Relaxed structures from a DFT study of an ordered monolayer of the carboxylic acid C12H24O2 (R-COOH → RCOO* + ½ H2, R = undecyl) on bare Ru(0001)

They can include metastable forms, forms that only their symmetry keeps from distorting, and reference structures, such as a clean host or a free molecule. Many lattices were held, and may come from another functional. Learned potentials proposed many of the starting structures, and made any amorphous part.

A slab (12 C, 23 H, 2 O and 12 Ru atoms), relaxed in rev-vdW-DF2 with the first 6 atoms held:
49
Lattice="-4.0455 -2.3357 0 0 -4.6713 0 0 0 42" pbc="T T F"
Ru -2.697 -3.114 1
Ru 0 -3.114 1
Ru -1.349 -0.779 1
Ru -1.349 -3.893 3.126
Ru -2.697 -1.557 3.126
Ru 0 -1.557 3.126
Ru -4.041 -5.451 5.278
Ru -2.692 -3.117 5.275
Ru -1.345 -0.779 5.275
Ru -2.7 -6.226 7.349
Ru -4.042 -3.901 7.35
Ru -1.347 -3.895 7.299
O -2.917 -6.113 9.438
O -0.015 -1.817 9.442
C -3.647 -5.226 10
C -0.063 -3.164 11.412
H -0.168 -4.258 11.509
H -1.063 -2.709 11.52
H -2.17 -5.411 12.392
H -3.061 -3.878 12.41
C -3.179 -4.973 12.513
C -3.739 -5.315 13.893
H -3.871 -6.413 13.966
H -0.712 -2.552 13.984
H -1.872 -5.266 15
H -2.761 -3.737 15.014
C -2.891 -4.836 15.07
C -3.514 -5.21 16.415
H -3.649 -6.309 16.46
H -0.491 -2.447 16.471
H -1.694 -5.183 17.594
C -2.715 -4.752 17.634
H -2.58 -3.652 17.598
H -3.508 -6.243 18.985
C -3.383 -5.142 18.952
H -0.364 -2.388 18.977
H -1.599 -5.113 20.18
C -2.621 -4.685 20.195
H -2.488 -3.585 20.163
H -3.446 -6.176 21.531
C -3.316 -5.075 21.499
H -0.296 -2.317 21.509
H -1.544 -5.033 22.737
H -2.446 -3.517 22.716
C -2.569 -4.616 22.751
C -3.273 -5.015 24.048
H -3.377 -6.111 24.123
H -0.242 -2.249 24.096
H -2.72 -4.669 24.934

A slab (12 C, 23 H, 2 O and 12 Ru atoms), relaxed in rev-vdW-DF2 with the first 6 atoms held:
49
Lattice="-4.0455 -2.3357 0 0 -4.6713 0 0 0 42" pbc="T T F"
Ru -2.697 -3.114 1
Ru 0 -3.114 1
Ru -1.349 -0.779 1
Ru -1.349 -3.893 3.126
Ru -2.697 -1.557 3.126
Ru 0 -1.557 3.126
Ru -4.042 -5.451 5.273
Ru -2.694 -3.119 5.274
Ru -1.343 -0.782 5.28
Ru -2.689 -6.22 7.345
Ru -0.004 -1.555 7.3
Ru -1.352 -3.905 7.353
O -2.632 -6.03 9.427
O -1.509 -4.058 9.451
C -2.186 -4.983 10.012
H -3.57 -4.309 11.422
C -2.583 -4.814 11.458
H -2.773 -5.815 11.88
H -1.465 -3.021 11.906
C -1.638 -4.016 12.349
H -0.652 -4.516 12.387
H -3.201 -3.391 13.7
C -2.216 -3.895 13.758
H -2.43 -4.911 14.143
H -1.155 -2.127 14.433
H -0.347 -3.651 14.824
C -1.34 -3.164 14.772
H -2.966 -2.657 16.105
C -1.978 -3.157 16.16
H -2.194 -4.203 16.454
H -0.956 -1.439 17.014
H -0.148 -2.985 17.305
C -1.145 -2.503 17.26
C -1.82 -2.61 18.627
H -2.822 -2.138 18.58
H -2.008 -3.68 18.845
H -0.87 -0.92 19.602
H -0.015 -2.452 19.812
C -1.027 -2.001 19.783
C -1.711 -2.203 21.135
H -2.721 -1.747 21.109
H -1.877 -3.286 21.298
H -0.778 -0.545 22.165
H -3.961 -4.411 22.329
C -0.929 -1.631 22.316
H -2.624 -6.102 23.679
C -1.615 -1.876 23.659
H -1.729 -2.957 23.853
H -1.041 -1.445 24.494

A slab (12 C, 23 H, 2 O and 12 Ru atoms), relaxed in rev-vdW-DF2 with the first 6 atoms held:
49
Lattice="-4.0455 -2.3357 0 0 -4.6713 0 0 0 42" pbc="T T F"
Ru -2.697 -3.114 1
Ru 0 -3.114 1
Ru -1.349 -0.779 1
Ru -1.349 -3.893 3.126
Ru -2.697 -1.557 3.126
Ru 0 -1.557 3.126
Ru -4.044 -5.453 5.274
Ru -2.69 -3.115 5.274
Ru -1.346 -0.78 5.279
Ru -1.344 -3.899 7.3
Ru -0.005 -1.558 7.341
Ru -2.688 -1.559 7.356
O -0.202 -1.518 9.415
O -2.471 -1.512 9.465
C -1.325 -1.478 10.026
C -1.24 -1.376 11.531
H -2.465 -4.282 11.657
H -0.254 -0.941 11.755
H -1.223 -2.404 11.94
H -3.3 -5.757 12.138
C -2.333 -5.229 12.209
C -1.956 -4.956 13.665
H -0.969 -4.454 13.685
H -3.115 -3.151 13.924
H -1.808 -1.246 14.193
H -3.924 -4.612 14.5
C -2.942 -4.105 14.456
H -1.464 -3.307 15.814
C -2.449 -3.811 15.873
H -3.583 -6.669 16.171
H -2.265 -4.764 16.402
C -3.397 -2.951 16.7
H -0.336 -1.118 16.768
H -1.897 -2.154 18.04
C -2.88 -2.659 18.108
H -4.017 -5.521 18.405
H -2.692 -3.613 18.636
C -3.83 -6.473 18.937
H -0.766 -4.643 18.999
C -3.328 -6.174 20.349
H -2.354 -5.652 20.295
H -0.441 -2.046 20.64
H -3.133 -2.453 20.879
H -1.234 -3.517 21.199
C -0.258 -2.999 21.167
C -3.831 -5.052 22.592
H -2.865 -4.518 22.595
H -0.511 -2.096 23.142
H -3.692 -5.988 23.158

A slab (24 C, 46 H, 4 O and 28 Ru atoms), relaxed in rev-vdW-DF2 with the first 14 atoms held:
102
Lattice="-9.4395 2.3357 0 0 -4.6713 0 0 0 42" pbc="T T F"
Ru -5.394 -3.114 1
Ru -2.697 -3.114 1
Ru 0 -3.114 1
Ru -6.742 -0.779 1
Ru -4.045 -0.779 1
Ru -1.349 -0.779 1
Ru -8.091 1.557 1
Ru -1.349 -3.893 3.126
Ru -8.091 -1.557 3.126
Ru -5.394 -1.557 3.126
Ru -2.697 -1.557 3.126
Ru 0 -1.557 3.126
Ru -6.742 0.779 3.126
Ru -4.045 0.779 3.126
Ru -5.394 -3.117 5.27
Ru -2.692 -3.117 5.264
Ru -9.436 -0.784 5.286
Ru -6.742 -0.777 5.275
Ru -4.046 -0.788 5.257
Ru -1.345 -0.777 5.266
Ru -8.085 1.554 5.289
Ru -1.375 -3.91 7.344
Ru -5.34 -1.567 7.307
Ru -2.746 -1.569 7.298
Ru -0.032 -1.547 7.344
Ru -4.045 0.774 7.311
Ru -8.052 -1.543 7.362
Ru -6.713 0.763 7.363
O -1.479 -4.182 9.417
O -7.843 -1.396 9.446
O -0.287 -1.443 9.407
O -6.68 0.55 9.452
C -7.212 -0.455 10.036
C -0.994 -0.548 9.985
H -2.504 -2.576 10.923
H -3.5 -1.138 11.227
C -1.354 -0.797 11.419
C -6.998 -0.568 11.536
C -2.601 -1.685 11.569
H -8.112 -2.38 11.744
H -6.002 -1.039 11.663
H -0.505 -1.309 11.894
H -1.514 0.163 11.933
H -6.912 0.451 11.951
H -9.053 -0.928 12.057
C -8.069 -1.397 12.24
H -3.868 0.757 12.738
C -2.727 -2.093 13.036
H -4.852 -2.51 13.164
H -1.784 -2.591 13.339
C -3.891 -3.014 13.383
C -7.867 -1.589 13.747
H -2.787 -1.184 13.666
H -9.018 1.26 13.803
H -6.887 -2.067 13.936
H -0.518 -4.301 14.161
H -7.828 -0.609 14.26
C -8.98 2.22 14.351
H -4.974 -0.582 14.701
C -3.833 -3.419 14.855
H -2.86 -3.914 15.05
H -5.935 0.831 15.145
C -4.959 0.336 15.319
H -3.825 -2.506 15.482
H -0.578 -2.247 15.694
C -8.867 1.912 15.843
H -1.535 -0.83 16.123
H -7.896 1.424 16.052
C -0.565 -1.331 16.318
H -8.865 -1.82 16.428
H -5.98 -1.864 16.711
C -4.829 -0.035 16.795
H -3.853 -0.534 16.958
H -6.925 -0.437 17.135
C -5.95 -0.933 17.309
H -4.792 0.891 17.401
H -1.626 -3.561 17.566
C -0.495 -1.731 17.792
H -2.604 -2.158 17.992
H -8.966 0.107 17.992
C -1.638 -2.657 18.205
H -0.503 -0.824 18.426
H -7.011 1.59 18.716
C -5.813 -1.282 18.79
H -4.846 -1.794 18.955
H -7.91 -1.632 19.163
C -6.949 -2.156 19.319
H -5.762 -0.351 19.386
H -2.759 -0.214 19.422
C -1.608 -3.074 19.676
H -3.726 -3.465 19.809
H -0.655 -3.595 19.897
C -2.78 -3.98 20.057
H -1.615 -2.173 20.317
C -6.797 -2.51 20.797
H -5.871 -3.082 20.978
H -7.642 1.552 21.159
H -6.746 -1.6 21.419
C -2.791 0.291 21.531
H -3.637 -0.376 21.762
H -1.863 -0.236 21.808
H -2.874 -3.494 22.182

A slab (24 C, 46 H, 4 O and 28 Ru atoms), relaxed in rev-vdW-DF2 with the first 14 atoms held:
102
Lattice="-5.394 -4.6713 0 1.3485 -7.007 0 0 0 42" pbc="T T F"
Ru -4.045 -10.121 1
Ru -2.697 -7.786 1
Ru 0 -7.786 1
Ru -4.045 -5.45 1
Ru -1.348 -5.45 1
Ru -2.697 -3.114 1
Ru 0 -3.114 1
Ru -4.045 -8.564 3.126
Ru -1.348 -8.564 3.126
Ru -2.697 -6.228 3.126
Ru 0 -6.228 3.126
Ru -4.045 -3.893 3.126
Ru -1.348 -3.893 3.126
Ru 0 -1.557 3.126
Ru -4.048 -10.134 5.275
Ru -2.694 -7.794 5.269
Ru 0.002 -7.783 5.275
Ru -4.039 -5.442 5.281
Ru -1.341 -5.442 5.271
Ru -2.701 -3.124 5.278
Ru 0.003 -3.114 5.269
Ru -4.05 -8.57 7.325
Ru -1.31 -8.548 7.299
Ru -2.694 -6.267 7.332
Ru -0.004 -6.268 7.319
Ru -0.039 -1.526 7.309
Ru -4.043 -3.896 7.4
Ru -1.351 -3.874 7.36
O -3.982 -8.448 9.389
O -2.848 -6.486 9.39
O -1.477 -3.864 9.447
O -3.741 -3.797 9.52
C -3.346 -7.512 9.969
C -2.591 -3.861 10.075
H -0.986 -8.186 11.115
H -1.265 -6.459 11.249
C -3.061 -7.639 11.434
C -2.529 -3.929 11.6
C -1.565 -7.429 11.678
H -0.434 -4.433 11.744
H -3.404 -8.627 11.776
H -2.921 -4.923 11.882
H -0.763 -2.718 11.872
H -3.644 -6.879 11.984
H -3.26 -3.207 12.001
C -1.131 -3.708 12.197
H -0.456 -0.869 12.894
H 0.486 -6.166 12.999
C -1.219 -7.48 13.153
C 0.243 -7.157 13.428
H -1.471 -8.473 13.571
H -1.862 -6.764 13.702
C -1.064 -3.802 13.733
H -4.335 -8.891 13.836
H -4.735 -7.181 13.93
H -1.385 -4.808 14.06
H -1.787 -3.1 14.188
C 0.342 -3.508 14.284
H -4.058 -5.218 14.743
H -3.129 -10.515 14.823
C 0.56 -7.171 14.915
C -4.735 -4.498 15.245
H -1.039 -1.158 15.332
H -0.111 -6.46 15.434
H -2.763 -8.615 15.779
H -3.174 -6.907 15.847
C 0.501 -3.55 15.81
H 0.213 -4.547 16.192
C -3.459 -7.896 16.253
H -0.201 -2.838 16.281
H -2.353 -4.906 16.641
C -4.474 -4.503 16.747
H -2.756 -3.194 16.709
C -3.034 -4.18 17.126
H -3.807 -10.787 17.234
H -4.751 -5.491 17.16
H -1.087 -8.297 17.622
H -1.488 -6.586 17.691
C -3.21 -7.896 17.767
C -1.754 -7.569 18.122
H -3.482 -8.881 18.192
H -3.883 -7.167 18.257
H -0.68 -4.585 18.534
C -2.798 -4.184 18.635
H -1.084 -2.876 18.594
H -3.077 -5.171 19.047
C -1.356 -3.858 19.019
H -3.482 -3.459 19.115
H -0.676 -0.962 19.419
H 0.279 -6.255 19.478
C -1.443 -7.557 19.622
C 0.024 -7.232 19.928
H -1.703 -8.537 20.063
H -2.097 -6.823 20.131
C -1.12 -3.854 20.526
H -0.075 -3.611 20.778
H -1.351 -4.837 20.964
H -1.767 -3.117 21.026
C 0.36 -7.206 21.419
H -5.321 -4.623 21.583
H -1.178 -1.175 21.893
H -0.242 -6.457 21.956

A slab (24 C, 46 H, 4 O and 28 Ru atoms), relaxed in rev-vdW-DF2 with the first 14 atoms held:
102
Lattice="-9.4395 2.3357 0 0 -4.6713 0 0 0 42" pbc="T T F"
Ru -5.394 -3.114 1
Ru -2.697 -3.114 1
Ru 0 -3.114 1
Ru -6.742 -0.779 1
Ru -4.045 -0.779 1
Ru -1.349 -0.779 1
Ru -8.091 1.557 1
Ru -1.349 -3.893 3.126
Ru -8.091 -1.557 3.126
Ru -5.394 -1.557 3.126
Ru -2.697 -1.557 3.126
Ru 0 -1.557 3.126
Ru -6.742 0.779 3.126
Ru -4.045 0.779 3.126
Ru -5.389 -3.117 5.266
Ru -2.697 -3.117 5.287
Ru -0.001 -3.111 5.271
Ru -6.74 -0.788 5.256
Ru -4.041 -0.776 5.27
Ru -1.344 -0.782 5.288
Ru -8.094 1.553 5.27
Ru -8.037 -1.569 7.299
Ru -5.442 -1.567 7.3
Ru -6.741 0.773 7.312
Ru -1.316 -3.884 7.354
Ru -2.725 -1.544 7.354
Ru -9.412 0.761 7.359
Ru -4.071 0.766 7.353
O -1.067 -3.798 9.429
O -2.966 -1.423 9.418
O -9.302 0.461 9.44
O -4.165 0.504 9.438
C -0.276 -2.96 9.981
C -3.723 -0.56 9.987
H -8.184 -1.609 10.955
H -4.711 -1.906 11.215
C -9.066 -1.019 11.288
H -5.919 0.4 11.321
C -4.212 -0.929 11.366
H -0.965 -0.326 11.695
H -8.672 -0.11 11.771
H -3.334 -1.147 11.998
C -5.169 0.042 12.051
C -0.464 -4.189 12.255
H -2.268 -3 12.35
H -4.619 0.934 12.399
H -6.472 -1.481 12.854
C -1.478 -3.353 13.039
H -9.216 -2.34 12.972
C -5.87 -0.631 13.233
H -0.974 -2.444 13.424
H -7.497 0.794 13.389
H -5.112 -1.079 13.904
H -2.671 -0.306 13.851
C -6.767 0.293 14.055
C -2.103 -4.102 14.217
H -3.807 -2.788 14.453
H -6.157 1.104 14.497
H -8.115 -1.265 14.716
H -1.292 0.157 14.849
C -3.012 -3.231 15.085
C -7.509 -0.453 15.164
H -9.177 0.909 15.383
H -2.429 -2.377 15.483
H -6.768 -0.957 15.816
H -4.254 -0.163 15.841
C -8.41 0.431 16.025
C -3.658 0.679 16.242
H -5.319 -2.631 16.509
H -7.814 1.259 16.455
H -0.262 -3.497 16.722
H -2.864 0.217 16.863
C -4.545 -3.122 17.132
C -9.099 -0.338 17.152
H -1.338 -1.335 17.412
H -3.941 -2.302 17.565
H -8.328 -0.825 17.781
H -5.83 -0.051 17.815
C -0.551 -1.802 18.037
C -5.225 0.765 18.254
H -9.393 1.371 18.447
H -6.886 -2.55 18.547
H -1.787 -3.42 18.772
H -4.451 0.267 18.87
C -6.11 -3.051 19.16
C -1.207 -2.571 19.183
H -2.906 -1.259 19.417
H -5.506 -2.238 19.607
H -0.419 -3.021 19.819
H -7.379 0 19.819
C -2.121 -1.71 20.055
C -6.787 0.817 20.271
H -1.542 -0.863 20.468
H -8.481 -2.516 20.58
H -3.371 -3.334 20.808
H -6.01 0.323 20.885
C -2.773 -2.492 21.195
C -7.685 1.669 21.168
H -7.108 -2.206 21.667
H -3.441 -1.854 21.796
H -2.011 -2.911 21.873
H -8.17 1.064 21.95

A slab (12 C, 23 H, 2 O and 16 Ru atoms), relaxed in rev-vdW-DF2 with the first 8 atoms held:
53
Lattice="-5.394 0 0 0 -4.6713 0 0 0 42" pbc="T T F"
Ru -2.697 -3.114 1
Ru 0 -3.114 1
Ru -4.045 -0.779 1
Ru -1.349 -0.779 1
Ru -4.045 -3.893 3.126
Ru -1.349 -3.893 3.126
Ru -2.697 -1.557 3.126
Ru 0 -1.557 3.126
Ru -2.699 -3.124 5.264
Ru -0.001 -3.125 5.269
Ru -4.048 -0.782 5.265
Ru -1.347 -0.796 5.27
Ru -4.016 -3.909 7.304
Ru -2.727 -1.564 7.303
Ru -1.357 -3.901 7.359
Ru -5.386 -1.587 7.361
O -1.239 -3.725 9.444
O -0.002 -1.821 9.458
C -0.559 -2.817 10.037
H -4.58 -0.13 11.07
H -3.577 -3.38 11.391
C -0.324 -3.008 11.512
C -4.487 -3.915 11.724
H -1.214 -3.494 11.941
H -0.182 -2.033 12.003
H -3.236 -1.492 12.761
C -4.355 -4.355 13.182
H -2.229 -0.11 13.187
C -3.175 -0.622 13.443
H -5.29 -0.193 13.486
H -4.274 -3.468 13.839
H -1.941 -2.889 14.507
C -3.11 -1.104 14.894
H -0.981 -1.481 14.963
H -4.05 -1.636 15.14
C -1.921 -2.018 15.19
H -3.078 -0.229 15.571
H -0.682 -4.273 16.269
C -1.884 -2.508 16.639
H -5.147 -2.845 16.731
H -2.819 -3.058 16.859
C -0.684 -3.401 16.953
H -1.882 -1.636 17.321
H -4.776 -0.936 18.042
C -0.641 -3.886 18.402
H -3.895 -4.145 18.489
H -1.555 -4.471 18.626
C -4.802 -0.062 18.719
H -0.668 -3.013 19.081
C -4.747 -0.527 20.173
H -3.863 -1.157 20.365
H -0.247 -1.115 20.438
H -4.702 -4.339 20.862

A slab (12 C, 23 H, 2 O and 16 Ru atoms), relaxed in rev-vdW-DF2 with the first 8 atoms held:
53
Lattice="2.697 4.6713 0 -2.697 4.6713 0 0 0 42" pbc="T T F"
Ru 0 1.557 1
Ru -1.348 3.893 1
Ru 1.348 3.893 1
Ru 0 6.228 1
Ru 0 3.114 3.126
Ru -1.349 5.45 3.126
Ru 1.348 5.45 3.126
Ru 0 7.786 3.126
Ru 0 1.558 5.28
Ru -1.342 3.889 5.266
Ru 1.349 3.891 5.28
Ru 0.005 6.226 5.264
Ru -1.351 5.452 7.303
Ru 0.023 7.773 7.293
Ru 0.016 3.117 7.368
Ru 1.351 5.436 7.36
O 1.419 5.17 9.443
O 0.302 3.195 9.461
C 1.035 4.091 10.01
H -2.081 5.017 11.136
H -0.68 7.466 11.333
C 1.554 3.799 11.4
C 2.567 4.814 11.926
H -0.63 1.111 12.116
H 0.694 3.678 12.084
H -0.403 5.62 12.948
H -1.598 3.371 12.957
C -2.12 4.322 13.188
C -1.112 5.327 13.747
H -1.641 6.258 14.034
H -0.165 8.744 13.971
H 0.214 3.877 14.65
H 1.356 6.139 14.732
C -0.33 4.796 14.948
C 0.661 5.805 15.527
H -1.037 4.48 15.738
H 0.112 6.714 15.846
H 2.029 4.362 16.379
H 0.418 1.975 16.515
C 1.465 5.258 16.707
C -0.262 1.605 17.307
H 0.771 4.903 17.492
H -0.832 2.49 17.653
H -1.55 4.848 18.123
H -0.499 7.133 18.281
C 0.566 1.055 18.469
C -1.178 6.759 19.071
H -0.111 0.678 19.259
H 0.934 2.965 19.406
H 0.24 5.34 19.928
C -0.359 6.213 20.239
H 0.335 6.969 20.639
H -1.014 5.887 21.063

A slab (12 C, 23 H, 2 O and 16 Ru atoms), relaxed in rev-vdW-DF2 with the first 8 atoms held:
53
Lattice="2.697 4.6713 0 -2.697 4.6713 0 0 0 42" pbc="T T F"
Ru 0 1.557 1
Ru -1.348 3.893 1
Ru 1.348 3.893 1
Ru 0 6.228 1
Ru 0 3.114 3.126
Ru -1.349 5.45 3.126
Ru 1.348 5.45 3.126
Ru 0 7.786 3.126
Ru 0.002 1.563 5.282
Ru -1.348 3.901 5.266
Ru 1.349 3.9 5.263
Ru -0.001 6.231 5.278
Ru 0.001 3.136 7.299
Ru -0.002 7.779 7.302
Ru -1.36 5.463 7.369
Ru 1.363 5.462 7.355
O 1.553 5.541 9.434
O -1.569 5.534 9.476
C -0.017 0.917 10.042
H -0.106 3.271 11.182
C -0.08 1.116 11.534
H 1.586 5.565 11.844
C 0.279 2.561 11.939
H 1.378 2.684 11.948
H -2.101 5.071 12.031
H -0.128 5.04 13.068
H -1.431 2.833 13.216
C -0.328 2.897 13.304
C 0.045 4.275 13.849
H -0.043 2.122 14.042
H 1.131 4.308 14.07
H -1.83 4.65 14.852
H -0.448 6.787 14.879
C -0.749 4.654 15.099
C -0.37 6.019 15.674
H -0.617 3.876 15.875
H 0.697 6.007 15.975
H 0.404 1.802 16.551
H 1.846 3.885 16.657
C -1.23 6.437 16.866
C -0.828 7.788 17.455
H -1.178 5.66 17.651
H 0.225 7.738 17.794
H -0.064 3.647 18.282
H 1.42 5.683 18.397
C 0.99 3.576 18.619
C 1.428 4.922 19.2
H 1.002 2.811 19.418
H 2.481 4.843 19.53
H -0.496 5.487 20.058
C 0.559 5.392 20.364
H 0.887 6.374 20.744
H 0.597 4.677 21.202
